Relaxed structures from a DFT study of an adatom of Ti on free-standing monolayer GeS (puckered)

They can include metastable forms and reference structures, such as a clean host or a free molecule. Learned potentials proposed many of the starting structures, and made any amorphous part.

A slab (Ge50S50Ti, charge +2, net moment 2 μB), relaxed in r2SCAN+rVV10:
101
Lattice="17.6653 0 0 0 23.0312 0 0 0 19" pbc="T T F"
Ge 0.078 4.623 7.843
Ge 14.056 4.623 7.842
Ge 0.015 9.125 7.763
Ge 3.557 9.128 7.776
Ge 7.067 9.126 7.777
Ge 10.578 9.128 7.776
Ge 14.12 9.125 7.762
Ge 0.012 13.717 7.832
Ge 10.588 13.75 7.839
Ge 14.123 13.717 7.831
Ge 3.546 13.75 7.84
Ge 3.59 4.525 7.883
Ge 7.067 4.509 7.894
Ge 10.544 4.526 7.882
Ge 7.067 13.776 7.854
Ge 14.155 18.293 8.016
Ge 17.645 18.293 8.017
S 15.9 3.029 8.116
S 1.784 7.512 8.1
S 5.308 7.51 8.11
S 8.826 7.51 8.11
S 12.351 7.512 8.099
S 15.9 7.509 8.083
S 1.786 12.123 8.109
S 12.348 12.123 8.109
S 15.9 12.114 8.1
S 5.314 12.151 8.126
S 8.82 12.151 8.126
Ge 3.516 18.436 8.069
Ge 10.618 18.436 8.067
Ge 7.067 18.471 8.087
Ge 0.028 23.006 8.086
Ge 3.531 23.011 8.119
Ge 7.067 22.996 8.089
Ge 10.603 23.011 8.118
Ge 14.106 23.006 8.084
S 15.9 16.677 8.244
S 1.784 2.95 8.286
S 5.313 2.899 8.287
S 8.821 2.9 8.287
S 12.35 2.95 8.285
S 1.773 16.769 8.291
S 12.361 16.769 8.289
S 5.292 16.86 8.344
S 8.842 16.86 8.343
S 5.279 21.407 8.444
S 8.856 21.407 8.444
S 1.724 21.407 8.484
S 12.41 21.407 8.482
S 15.9 21.585 8.863
S 0.004 5.299 10.14
S 14.13 5.299 10.139
S 0.006 9.803 10.07
S 3.545 9.812 10.085
S 7.067 9.818 10.088
S 10.589 9.812 10.085
S 14.128 9.803 10.07
S 3.549 5.287 10.166
S 7.067 5.28 10.175
S 10.585 5.287 10.166
S 0.011 14.334 10.176
S 14.123 14.334 10.175
S 3.547 14.383 10.177
S 7.067 14.429 10.189
S 10.587 14.384 10.176
S 0.015 0.959 10.339
S 14.118 0.96 10.337
S 7.067 0.682 10.389
S 3.533 0.753 10.408
S 10.601 0.753 10.407
Ge 15.9 2.786 10.426
Ge 1.799 6.925 10.422
Ge 5.322 6.912 10.439
Ge 8.812 6.912 10.439
Ge 12.336 6.925 10.421
Ge 15.9 6.942 10.406
Ge 1.776 11.407 10.412
Ge 5.307 11.42 10.427
Ge 8.827 11.42 10.427
Ge 12.359 11.407 10.412
Ge 15.9 11.401 10.404
S 0.033 18.841 10.429
S 14.101 18.84 10.427
S 3.491 19.098 10.423
S 7.067 19.111 10.425
S 10.644 19.098 10.421
Ge 15.9 15.886 10.546
Ge 5.35 2.341 10.632
Ge 8.785 2.341 10.631
Ge 1.948 2.532 10.631
Ge 12.186 2.533 10.63
Ge 1.771 15.924 10.574
Ge 12.363 15.924 10.572
Ge 5.293 15.992 10.602
Ge 8.841 15.993 10.601
Ge 1.709 20.629 10.758
Ge 12.425 20.629 10.756
Ge 5.29 20.708 10.752
Ge 8.845 20.708 10.752
Ge 15.899 20.101 10.929
Ti 15.898 22.628 11.238

A slab (Ge50S50Ti, charge +2, net moment 2 μB), relaxed in r2SCAN+rVV10:
101
Lattice="17.6653 0 0 0 23.0312 0 0 0 19" pbc="T T F"
Ge 0.036 22.974 7.625
Ge 14.098 22.974 7.627
Ge 0.067 4.646 7.714
Ge 14.065 4.647 7.714
Ge 0.014 9.14 7.747
Ge 14.118 9.141 7.747
Ge 0.007 13.701 7.732
Ge 14.125 13.7 7.731
Ge 0.001 18.286 7.669
Ge 14.131 18.285 7.668
Ge 3.563 0.014 7.752
Ge 10.569 0.014 7.752
Ge 3.569 4.574 7.772
Ge 7.066 4.584 7.776
Ge 10.562 4.574 7.772
Ge 3.55 9.134 7.767
Ge 7.066 9.125 7.776
Ge 10.582 9.134 7.767
Ge 3.541 13.727 7.758
Ge 7.066 13.742 7.771
Ge 10.591 13.726 7.757
Ge 3.529 18.377 7.759
Ge 7.066 18.399 7.78
Ge 10.604 18.376 7.758
S 15.899 21.365 7.831
Ge 7.066 23.024 7.773
S 15.899 3.022 7.931
S 15.899 7.524 8.047
S 15.899 16.712 8.022
S 1.768 21.416 8.023
S 12.365 21.415 8.021
S 1.763 2.958 8.074
S 5.31 2.954 8.085
S 8.821 2.954 8.084
S 12.369 2.958 8.074
S 1.776 7.516 8.075
S 5.3 7.509 8.093
S 8.831 7.509 8.093
S 12.356 7.516 8.075
S 1.779 12.112 8.068
S 5.306 12.132 8.094
S 8.826 12.131 8.094
S 12.354 12.112 8.068
S 15.899 12.102 8.051
S 1.767 16.755 8.074
S 5.295 16.799 8.105
S 8.838 16.799 8.105
S 12.365 16.753 8.073
S 5.291 21.422 8.088
S 8.842 21.422 8.087
S 14.178 0.735 9.991
S 17.621 0.736 9.987
S 14.141 5.236 10.031
S 17.656 5.235 10.031
S 14.135 14.411 10.045
S 17.663 14.411 10.045
S 14.158 19.095 10.004
S 17.64 19.098 10.005
Ge 15.898 20.59 10.042
S 3.519 0.701 10.078
S 7.066 0.664 10.095
S 10.613 0.7 10.078
S 3.53 5.224 10.088
S 7.066 5.236 10.096
S 10.602 5.223 10.089
S 0.001 9.811 10.054
S 3.535 9.815 10.075
S 7.066 9.815 10.084
S 10.597 9.815 10.075
S 14.131 9.811 10.054
S 3.53 14.446 10.07
S 10.602 14.445 10.07
S 7.066 14.468 10.079
S 3.497 19.125 10.075
S 7.067 19.124 10.091
S 10.636 19.125 10.074
Ge 15.9 2.599 10.189
Ge 15.899 6.88 10.346
Ge 15.899 15.999 10.349
Ge 1.756 20.718 10.329
Ge 12.378 20.717 10.327
Ge 5.329 2.297 10.398
Ge 8.803 2.296 10.397
Ge 1.865 2.389 10.377
Ge 12.266 2.388 10.377
Ge 1.778 6.858 10.377
Ge 5.305 6.852 10.404
Ge 8.826 6.852 10.404
Ge 12.353 6.858 10.377
Ge 1.768 11.423 10.379
Ge 5.301 11.426 10.401
Ge 8.83 11.426 10.401
Ge 12.364 11.423 10.379
Ge 15.899 11.422 10.364
Ge 1.753 16.015 10.386
Ge 12.379 16.015 10.385
Ge 5.293 16.057 10.408
Ge 8.84 16.057 10.408
Ge 5.295 20.723 10.4
Ge 8.838 20.723 10.4
Ti 15.902 22.846 11.375

A slab (Ge50S50Ti, net moment 2 μB), relaxed in r2SCAN+rVV10:
101
Lattice="17.6653 0 0 0 23.0312 0 0 0 19" pbc="T T F"
Ge 7.044 13.749 7.615
Ge 10.611 13.743 7.619
Ge 14.149 13.74 7.647
Ge 3.506 13.752 7.634
Ge 3.579 18.333 7.605
Ge 7.097 18.306 7.582
Ge 10.6 18.321 7.603
Ge 3.46 9.088 7.738
Ge 6.975 9.176 7.686
Ge 10.563 9.207 7.68
Ge 14.154 9.156 7.736
Ge -0.001 13.746 7.657
Ge 0.035 18.373 7.662
Ge 14.166 18.387 7.681
Ge 3.617 22.977 7.732
Ge 7.135 23.002 7.725
Ge 7.041 4.578 7.798
Ge 10.53 4.692 7.778
Ge 17.656 9.104 7.771
Ge 0.118 22.923 7.768
Ge 10.657 23.016 7.772
Ge 3.455 4.522 7.879
Ge 14.171 4.562 7.872
S 5.266 12.149 7.94
S 8.828 12.151 7.926
S 5.331 16.698 7.886
S 8.845 16.677 7.873
S 1.778 16.757 7.94
S 12.416 16.766 7.944
S 1.887 21.284 7.915
S 12.345 21.263 7.94
S 15.97 21.294 7.885
Ge 14.123 22.888 7.889
S 8.774 7.618 8.001
S 12.339 7.602 8.027
S 1.751 12.143 7.978
S 12.378 12.137 7.954
S 15.906 12.138 7.982
S 15.926 16.774 7.953
S 5.377 21.369 7.966
S 8.892 21.391 7.998
S 5.283 2.961 8.117
S 8.839 3.014 8.108
Ge 17.497 4.388 8.096
S 1.714 7.471 8.131
S 5.248 7.527 8.066
S 15.89 7.533 8.142
S 12.31 3.123 8.201
S 1.703 2.886 8.275
S 15.683 2.849 8.592
S 7.068 14.43 9.915
S 3.537 14.467 9.934
S 10.615 14.45 9.919
S 14.147 14.456 9.944
S 10.58 18.941 9.903
S 3.611 18.986 9.901
S 7.111 18.993 9.889
S 7.138 0.608 10.034
S 3.507 9.876 10.011
S 7.028 9.913 9.975
S 10.57 9.907 9.979
S 14.118 9.894 10.023
S 17.658 9.886 10.047
S 0.01 14.465 9.955
S 0.051 19.069 9.989
S 14.189 19.091 10.014
S 0.279 0.335 10.107
S 3.649 0.566 10.067
S 10.704 0.681 10.066
S 7.043 5.308 10.089
S 10.523 5.437 10.069
S 14.045 5.404 10.142
Ge 15.965 20.623 10.129
S 3.506 5.24 10.165
Ge 8.801 11.519 10.245
Ge 8.834 16.049 10.191
Ge 1.783 16.068 10.245
Ge 5.322 16.06 10.204
Ge 12.376 16.054 10.241
Ge 5.367 20.594 10.243
Ge 12.292 20.621 10.243
Ge 1.893 20.656 10.229
S 13.989 0.009 10.269
S 17.613 5.265 10.308
Ge 8.742 7.004 10.329
Ge 1.76 11.495 10.298
Ge 5.26 11.507 10.259
Ge 12.347 11.506 10.273
Ge 15.893 11.497 10.302
Ge 15.912 16.062 10.252
Ge 8.865 20.59 10.261
Ge 5.378 2.194 10.392
Ge 8.909 2.214 10.391
Ge 5.263 6.88 10.388
Ge 12.287 7.043 10.356
Ge 1.837 2.088 10.517
Ge 12.167 2.711 10.516
Ge 1.749 6.863 10.459
Ge 15.866 6.94 10.473
Ge 14.747 2.223 10.735
Ti 16.03 22.993 11.418

A slab (Ge50S50Ti, net moment 4 μB), relaxed in r2SCAN+rVV10:
101
Lattice="17.6653 0 0 0 23.0312 0 0 0 19" pbc="T T F"
Ge 7.063 13.661 7.642
Ge 3.547 13.71 7.685
Ge 10.579 13.705 7.677
Ge 3.513 9.137 7.779
Ge 7.063 9.144 7.761
Ge 10.618 9.14 7.778
Ge 14.145 9.137 7.813
Ge 17.653 9.136 7.814
Ge 14.136 13.809 7.793
Ge 17.659 13.807 7.795
Ge 0.067 18.311 7.78
Ge 14.07 18.322 7.826
Ge 3.573 18.373 7.77
Ge 7.071 18.394 7.774
Ge 10.562 18.377 7.781
Ge 7.073 0.006 7.938
Ge 3.532 4.541 7.898
Ge 7.068 4.526 7.886
Ge 10.598 4.546 7.898
Ge 17.663 4.549 7.947
Ge 14.137 4.551 7.949
S 1.848 16.678 7.942
S 5.294 12.063 7.978
S 8.828 12.056 7.969
S 12.286 16.683 7.951
S 15.904 16.73 7.999
S 5.327 16.761 8.013
S 8.809 16.759 8.015
Ge 3.478 23.007 8.014
Ge 10.672 22.993 8.028
S 1.75 7.535 8.139
S 5.286 7.544 8.099
S 8.843 7.548 8.099
S 12.382 7.537 8.138
S 1.731 12.169 8.064
S 12.401 12.167 8.058
S 15.898 12.206 8.104
S 5.295 2.936 8.244
S 8.842 2.935 8.244
S 15.899 7.529 8.164
S 5.291 21.43 8.209
S 8.851 21.428 8.216
Ge 14.213 22.956 8.199
Ge 17.576 22.956 8.21
S 1.765 2.948 8.273
S 12.366 2.955 8.273
S 15.901 2.956 8.325
S 1.724 21.386 8.381
S 12.424 21.37 8.405
S 15.888 21.391 8.929
S 7.064 14.375 9.938
S 3.572 14.393 9.969
S 10.554 14.377 9.957
S 3.522 9.876 10.069
S 7.063 9.853 10.053
S 10.608 9.88 10.067
S 14.136 9.884 10.1
S 17.66 9.883 10.102
S 0.003 14.556 10.11
S 14.132 14.56 10.108
S 0.26 18.724 10.113
S 3.617 18.986 10.109
S 7.071 19.028 10.098
S 10.524 18.987 10.12
S 0.009 5.3 10.23
S 3.543 5.303 10.179
S 7.067 5.303 10.16
S 10.588 5.309 10.178
S 14.123 5.302 10.231
S 13.865 18.645 10.172
S 3.54 0.675 10.311
S 7.069 0.65 10.253
S 10.599 0.677 10.32
Ge 5.305 11.478 10.308
Ge 8.822 11.482 10.302
Ge 5.329 15.985 10.298
Ge 8.808 15.976 10.297
Ge 1.869 16.106 10.28
Ge 12.257 16.101 10.289
Ge 15.903 16.117 10.281
S 0.037 0.796 10.445
S 14.096 0.81 10.436
Ge 5.306 6.92 10.421
Ge 8.824 6.924 10.421
Ge 1.769 11.488 10.371
Ge 12.362 11.492 10.366
Ge 15.898 11.49 10.399
Ge 1.782 6.915 10.462
Ge 12.35 6.918 10.461
Ge 15.9 6.91 10.487
Ge 5.322 20.617 10.467
Ge 8.82 20.616 10.474
Ge 5.319 2.27 10.559
Ge 8.817 2.27 10.561
Ge 1.843 2.371 10.603
Ge 12.289 2.38 10.604
Ge 1.795 20.485 10.593
Ge 12.385 20.458 10.619
Ge 15.903 2.409 10.659
Ge 15.822 21.374 11.308
Ti 15.929 18.75 11.358

A slab (Ge50S50Ti, charge +1, net moment 1 μB), relaxed in r2SCAN+rVV10:
101
Lattice="17.6653 0 0 0 23.0312 0 0 0 19" pbc="T T F"
Ge 0.003 13.708 7.742
Ge 3.515 13.725 7.732
Ge 7.044 13.735 7.72
Ge 10.603 13.723 7.718
Ge 14.143 13.705 7.731
Ge 0.033 18.314 7.681
Ge 3.569 18.331 7.675
Ge 7.091 18.33 7.67
Ge 10.6 18.32 7.673
Ge 14.163 18.331 7.7
Ge 0.112 22.912 7.695
Ge 7.125 0.008 7.793
Ge 10.642 0.022 7.81
Ge 3.474 9.078 7.848
Ge 6.985 9.151 7.805
Ge 10.557 9.194 7.792
Ge 14.148 9.155 7.84
Ge 14.116 22.865 7.828
Ge 3.614 23.025 7.794
Ge 7.047 4.594 7.889
Ge 14.165 4.617 7.944
Ge 10.529 4.698 7.865
Ge 0 9.106 7.874
S 15.963 21.289 7.859
Ge 3.478 4.555 7.959
S 8.821 12.139 8.048
S 1.783 16.739 8.018
S 5.324 16.727 7.993
S 8.841 16.705 7.98
S 15.923 16.736 8.008
S 12.406 16.753 8.024
S 1.867 21.323 7.965
S 12.345 21.285 7.952
S 5.359 21.409 8.042
S 8.781 7.589 8.126
S 12.337 7.591 8.137
S 1.761 12.119 8.086
S 5.276 12.132 8.062
S 12.368 12.116 8.063
S 15.904 12.11 8.083
S 8.889 21.427 8.062
S 5.287 2.969 8.197
S 8.841 3.012 8.187
S 12.328 3.123 8.243
Ge 17.51 4.456 8.17
S 1.721 7.464 8.238
S 5.253 7.505 8.186
S 15.894 7.533 8.243
S 1.705 2.915 8.319
S 15.699 2.891 8.626
S 0.009 14.448 10.042
S 7.066 14.449 10.022
S 14.144 14.442 10.032
S 3.539 14.465 10.033
S 10.61 14.454 10.019
S 3.584 19.032 9.98
S 7.104 19.045 9.977
S 10.595 18.991 9.978
S 0.037 19.07 10.016
S 14.193 19.101 10.041
S 0.211 0.448 10.057
S 3.619 0.596 10.141
S 7.131 0.621 10.116
S 10.721 0.692 10.12
S 3.513 9.858 10.126
S 7.033 9.887 10.097
S 10.568 9.891 10.095
S 14.116 9.879 10.132
Ge 15.963 20.596 10.096
S 14.072 0.083 10.241
S 7.049 5.279 10.194
S 10.54 5.398 10.172
S 14.055 5.4 10.229
S 17.661 9.871 10.156
S 3.506 5.219 10.26
Ge 12.378 16.04 10.335
Ge 15.909 16.039 10.327
Ge 1.777 16.051 10.337
Ge 5.314 16.066 10.315
Ge 8.834 16.058 10.302
Ge 5.355 20.641 10.327
Ge 8.864 20.639 10.337
Ge 12.304 20.64 10.262
Ge 1.868 20.659 10.278
S 17.618 5.261 10.399
Ge 1.767 11.479 10.413
Ge 5.268 11.486 10.384
Ge 8.799 11.5 10.371
Ge 12.343 11.493 10.388
Ge 15.893 11.483 10.411
Ge 5.378 2.222 10.475
Ge 8.9 2.226 10.468
Ge 12.163 2.704 10.547
Ge 5.272 6.859 10.506
Ge 8.753 6.971 10.451
Ge 12.287 7.031 10.464
Ge 1.87 2.182 10.558
Ge 1.76 6.862 10.564
Ge 15.871 6.948 10.571
Ge 14.806 2.288 10.762
Ti 16.08 22.986 11.33

A slab (Ge50S50Ti, charge +1, net moment 3 μB), relaxed in r2SCAN+rVV10:
101
Lattice="17.6653 0 0 0 23.0312 0 0 0 19" pbc="T T F"
Ge 0.017 22.966 7.539
Ge 14.116 22.966 7.539
Ge 0 18.313 7.602
Ge 14.133 18.313 7.602
Ge 3.545 4.548 7.706
Ge 10.588 4.548 7.705
Ge 0.045 4.613 7.655
Ge 7.066 4.554 7.709
Ge 14.087 4.613 7.654
Ge 3.55 9.149 7.699
Ge 7.066 9.136 7.706
Ge 10.583 9.149 7.699
Ge 0.011 9.152 7.679
Ge 14.122 9.152 7.679
Ge 0.007 13.728 7.666
Ge 3.54 13.749 7.69
Ge 10.592 13.749 7.69
Ge 14.126 13.728 7.666
Ge 7.066 13.764 7.704
Ge 3.529 18.383 7.684
Ge 7.067 18.397 7.703
Ge 10.604 18.383 7.684
Ge 3.543 23.01 7.675
Ge 7.066 23.003 7.696
Ge 10.59 23.01 7.675
S 15.899 21.362 7.756
S 15.899 3.023 7.876
S 15.899 16.723 7.94
S 1.76 21.384 7.939
S 12.373 21.385 7.938
S 1.757 2.94 8.013
S 5.303 2.936 8.012
S 8.83 2.936 8.012
S 12.376 2.94 8.013
S 1.778 7.542 7.998
S 5.302 7.526 8.017
S 8.831 7.526 8.017
S 12.354 7.542 7.998
S 15.899 7.542 7.978
S 1.778 12.135 7.994
S 12.355 12.135 7.994
S 15.899 12.129 7.98
S 5.307 12.154 8.017
S 8.826 12.154 8.017
S 1.769 16.76 7.986
S 5.296 16.794 8.018
S 8.837 16.794 8.018
S 12.364 16.76 7.986
S 5.294 21.396 7.996
S 8.839 21.396 7.996
S 14.195 0.69 9.891
S 17.603 0.69 9.892
S 14.163 19.085 9.92
S 17.635 19.085 9.92
S 3.517 0.649 9.994
S 7.066 0.642 10.011
S 10.616 0.649 9.994
S 3.528 5.231 10.009
S 7.066 5.229 10.017
S 10.605 5.23 10.009
S 14.137 5.25 9.968
S 17.661 5.25 9.968
S 0.001 9.836 9.985
S 3.538 9.84 10.004
S 7.066 9.838 10.01
S 10.595 9.84 10.004
S 14.132 9.836 9.985
S -0.002 14.437 9.972
S 14.134 14.437 9.972
S 3.53 14.464 9.997
S 7.066 14.481 10.009
S 10.603 14.464 9.997
S 3.498 19.113 9.992
S 7.067 19.107 10.008
S 10.635 19.113 9.992
Ge 15.899 20.626 10.021
Ge 15.899 2.412 10.168
Ge 1.735 20.71 10.243
Ge 12.398 20.71 10.242
Ge 1.789 2.28 10.304
Ge 5.305 2.255 10.315
Ge 8.828 2.255 10.315
Ge 12.344 2.28 10.304
Ge 5.301 6.843 10.321
Ge 8.831 6.842 10.321
Ge 1.771 6.857 10.299
Ge 12.362 6.857 10.299
Ge 15.899 6.87 10.28
Ge 1.768 11.444 10.3
Ge 5.303 11.448 10.32
Ge 8.83 11.448 10.32
Ge 12.365 11.444 10.3
Ge 15.899 11.443 10.289
Ge 1.755 16.047 10.295
Ge 12.378 16.047 10.295
Ge 15.899 16.035 10.262
Ge 5.293 16.077 10.319
Ge 8.84 16.077 10.319
Ge 5.291 20.71 10.305
Ge 8.842 20.711 10.305
Ti 15.899 22.781 11.461

A slab (Ge50S50Ti, charge +2, net moment 2 μB), relaxed in HSE06:
101
Lattice="17.7165 0 0 0 23.2662 0 0 0 19" pbc="T T F"
Ge 0.015 9.221 7.749
Ge 14.159 9.222 7.749
Ge 0.083 4.698 7.839
Ge 14.091 4.699 7.839
Ge 3.566 9.226 7.766
Ge 7.086 9.225 7.77
Ge 10.608 9.227 7.766
Ge 0.01 13.849 7.805
Ge 14.164 13.85 7.806
Ge 3.556 13.883 7.82
Ge 7.087 13.909 7.836
Ge 10.618 13.884 7.821
Ge 3.599 4.594 7.881
Ge 7.086 4.581 7.89
Ge 10.573 4.595 7.879
Ge 14.194 18.473 7.982
Ge 17.697 18.471 7.979
Ge 0.025 0.012 8.117
Ge 3.544 0.021 8.13
Ge 7.087 0.003 8.097
Ge 10.631 0.021 8.129
Ge 14.149 0.009 8.111
S 15.945 3.109 8.095
S 1.788 7.61 8.088
S 5.322 7.61 8.104
S 8.851 7.611 8.103
S 12.385 7.61 8.087
S 15.945 7.606 8.069
S 15.945 12.247 8.083
S 1.791 12.259 8.096
S 5.328 12.288 8.119
S 8.846 12.288 8.119
S 12.383 12.26 8.097
Ge 3.526 18.637 8.058
Ge 10.649 18.639 8.061
Ge 7.087 18.681 8.085
S 15.945 16.86 8.225
S 1.79 3.018 8.285
S 5.33 2.97 8.283
S 8.843 2.97 8.282
S 12.383 3.02 8.283
S 1.784 16.962 8.279
S 12.391 16.963 8.282
S 5.309 17.069 8.344
S 8.866 17.07 8.346
S 1.733 21.679 8.491
S 5.293 21.678 8.451
S 8.881 21.678 8.452
S 12.441 21.678 8.492
S 15.946 21.836 8.867
S 0.002 5.385 10.132
S 14.171 5.385 10.132
S 0.005 9.919 10.051
S 3.553 9.931 10.07
S 7.087 9.936 10.075
S 10.621 9.93 10.07
S 14.169 9.92 10.051
S 0.01 14.496 10.142
S 14.165 14.496 10.143
S 3.557 5.37 10.159
S 7.087 5.367 10.166
S 10.615 5.372 10.156
S 3.556 14.55 10.15
S 7.087 14.598 10.162
S 10.618 14.551 10.151
S 14.163 1.032 10.343
S 7.087 0.742 10.388
S 3.547 0.818 10.409
S 10.627 0.818 10.408
S 0.005 1.026 10.352
Ge 15.943 2.85 10.404
Ge 1.802 7.012 10.408
Ge 5.335 6.998 10.429
Ge 8.837 6.999 10.428
Ge 12.371 7.012 10.406
Ge 15.944 7.03 10.389
Ge 1.778 11.526 10.394
Ge 5.32 11.538 10.414
Ge 8.853 11.538 10.414
Ge 12.396 11.526 10.394
Ge 15.945 11.519 10.382
S 0.03 19.062 10.383
S 14.145 19.068 10.387
S 3.5 19.33 10.404
S 10.675 19.33 10.407
S 7.087 19.352 10.414
Ge 15.946 16.047 10.519
Ge 5.368 2.405 10.625
Ge 8.806 2.405 10.624
Ge 1.955 2.596 10.627
Ge 12.216 2.599 10.624
Ge 1.771 16.085 10.552
Ge 12.404 16.085 10.554
Ge 5.307 16.155 10.587
Ge 8.867 16.155 10.588
Ge 1.711 20.844 10.744
Ge 12.462 20.848 10.746
Ge 5.303 20.944 10.747
Ge 8.871 20.944 10.747
Ge 15.949 20.322 10.88
Ti 15.937 22.888 11.251

A slab (Ge50S50Ti, charge +2, net moment 2 μB), relaxed in HSE06:
101
Lattice="17.7165 0 0 0 23.2662 0 0 0 19" pbc="T T F"
Ge -0.001 18.469 7.647
Ge 14.174 18.469 7.647
Ge 0.033 23.241 7.638
Ge 14.141 23.24 7.638
Ge 0.077 4.721 7.692
Ge 14.097 4.72 7.692
Ge 0.016 9.237 7.729
Ge 14.158 9.237 7.729
Ge 0.007 13.835 7.717
Ge 14.167 13.835 7.717
Ge 3.551 13.864 7.744
Ge 10.623 13.864 7.744
Ge 3.574 0.047 7.751
Ge 7.087 0.022 7.766
Ge 10.599 0.047 7.751
Ge 3.582 4.638 7.755
Ge 7.087 4.648 7.759
Ge 10.591 4.638 7.755
Ge 3.562 9.231 7.751
Ge 7.087 9.222 7.761
Ge 10.612 9.231 7.751
Ge 7.087 13.881 7.757
Ge 3.536 18.578 7.752
Ge 7.087 18.605 7.775
Ge 10.637 18.578 7.752
S 15.945 21.625 7.845
S 15.945 3.102 7.881
S 15.945 7.62 8.023
S 15.945 12.238 8.041
S 15.945 16.899 8.017
S 1.773 21.685 8.028
S 12.4 21.685 8.027
S 1.773 3.023 8.059
S 5.328 3.018 8.068
S 8.846 3.017 8.068
S 12.401 3.023 8.058
S 1.783 7.613 8.055
S 5.317 7.607 8.078
S 8.857 7.606 8.078
S 12.391 7.613 8.055
S 1.784 12.25 8.059
S 12.389 12.249 8.059
S 5.322 12.272 8.086
S 8.852 12.272 8.086
S 1.774 16.951 8.072
S 5.31 17.007 8.106
S 8.864 17.007 8.106
S 12.399 16.951 8.072
S 5.305 21.688 8.084
S 8.868 21.688 8.084
S 14.222 0.809 9.982
S 17.669 0.809 9.982
S 14.183 5.315 10.008
S 17.707 5.315 10.008
S 0.001 9.922 10.032
S 14.173 9.922 10.032
S 3.541 14.612 10.048
S 10.632 14.612 10.048
S 14.176 14.572 10.024
S 17.714 14.572 10.024
S 14.198 19.321 9.973
S 17.692 19.321 9.972
Ge 15.945 20.797 10.027
S 7.087 0.716 10.08
S 3.535 0.757 10.068
S 10.639 0.757 10.068
Ge 15.944 2.679 10.139
S 3.541 5.303 10.066
S 7.087 5.316 10.073
S 10.633 5.303 10.066
S 3.546 9.929 10.054
S 7.087 9.931 10.063
S 10.628 9.929 10.054
S 7.087 14.638 10.056
S 3.505 19.364 10.057
S 7.087 19.365 10.075
S 10.669 19.364 10.057
Ge 15.945 6.962 10.317
Ge 15.945 11.532 10.347
Ge 15.945 16.156 10.337
Ge 1.755 20.947 10.318
Ge 12.418 20.947 10.318
Ge 5.35 2.352 10.379
Ge 8.824 2.352 10.378
Ge 12.293 2.45 10.359
Ge 1.882 2.45 10.36
Ge 1.784 6.938 10.352
Ge 5.322 6.932 10.383
Ge 8.852 6.932 10.383
Ge 12.389 6.938 10.352
Ge 1.772 11.535 10.362
Ge 5.317 11.54 10.385
Ge 8.857 11.54 10.385
Ge 12.402 11.535 10.362
Ge 1.757 16.174 10.375
Ge 5.307 16.222 10.397
Ge 8.866 16.222 10.397
Ge 12.416 16.174 10.375
Ge 5.309 20.962 10.387
Ge 8.864 20.962 10.387
Ti 15.946 23.086 11.362

A slab (Ge50S50Ti, charge +1, net moment 1 μB), relaxed in HSE06:
101
Lattice="17.7165 0 0 0 23.2662 0 0 0 19" pbc="T T F"
Ge 0.037 18.498 7.729
Ge 3.586 18.505 7.709
Ge 7.119 18.498 7.693
Ge 10.642 18.497 7.703
Ge 14.216 18.514 7.743
Ge 0.14 23.132 7.733
Ge 7.16 0.002 7.8
Ge 10.679 0.013 7.81
Ge 6.998 9.255 7.84
Ge 10.587 9.3 7.829
Ge 0.004 13.846 7.792
Ge 14.189 13.841 7.779
Ge 3.524 13.865 7.78
Ge 7.069 13.876 7.765
Ge 10.64 13.859 7.761
Ge 14.166 23.079 7.834
Ge 3.645 23.252 7.807
Ge 7.061 4.657 7.909
Ge 10.549 4.782 7.882
Ge 3.48 9.177 7.886
Ge 17.714 9.198 7.918
Ge 14.194 9.255 7.881
S 16.026 21.511 7.89
Ge 3.48 4.601 7.991
Ge 14.204 4.69 7.976
S 5.346 16.9 8.033
S 8.878 16.882 8.017
S 1.896 21.543 7.984
S 12.387 21.507 7.962
S 15.954 12.247 8.134
S 1.767 12.258 8.137
S 5.293 12.276 8.109
S 8.851 12.278 8.093
S 12.408 12.253 8.109
S 1.79 16.925 8.075
S 12.455 16.939 8.075
S 15.977 16.922 8.068
S 5.391 21.638 8.058
S 8.925 21.655 8.076
S 5.302 3.023 8.216
S 8.865 3.082 8.195
Ge 17.554 4.5 8.216
S 5.265 7.604 8.22
S 8.802 7.696 8.153
S 12.373 7.695 8.165
S 12.353 3.209 8.253
S 1.727 7.56 8.276
S 15.937 7.625 8.284
S 1.705 2.955 8.363
S 15.719 2.942 8.653
S 3.61 19.242 10.001
S 10.636 19.205 9.995
S 7.137 19.253 9.989
S 0.257 0.427 10.097
S 3.655 0.613 10.146
S 7.166 0.649 10.112
S 10.757 0.727 10.103
S 7.053 10.003 10.128
S 10.599 10.003 10.129
S 0.013 14.608 10.086
S 3.553 14.626 10.075
S 7.095 14.612 10.06
S 10.647 14.614 10.055
S 14.19 14.599 10.073
S 0.043 19.301 10.054
S 14.245 19.328 10.072
Ge 16.015 20.818 10.115
S 14.093 0.09 10.245
S 7.067 5.357 10.209
S 10.564 5.486 10.187
S 3.524 9.973 10.159
S 14.157 9.99 10.169
S 17.712 9.981 10.194
S 3.515 5.288 10.284
S 14.086 5.468 10.26
Ge 8.869 16.221 10.335
Ge 1.896 20.881 10.297
Ge 5.386 20.852 10.338
Ge 8.897 20.85 10.346
Ge 12.343 20.866 10.273
S 17.666 5.336 10.431
Ge 5.283 11.601 10.423
Ge 8.826 11.614 10.408
Ge 12.38 11.604 10.428
Ge 1.787 16.209 10.386
Ge 5.336 16.227 10.351
Ge 12.42 16.197 10.378
Ge 15.96 16.195 10.379
Ge 5.411 2.244 10.481
Ge 8.938 2.257 10.462
Ge 5.284 6.93 10.531
Ge 8.77 7.055 10.471
Ge 12.318 7.112 10.486
Ge 1.771 11.589 10.455
Ge 15.94 11.592 10.454
Ge 1.902 2.187 10.588
Ge 12.17 2.764 10.553
Ge 1.767 6.931 10.595
Ge 15.908 7.017 10.606
Ge 14.81 2.312 10.761
Ti 16.111 23.259 11.307
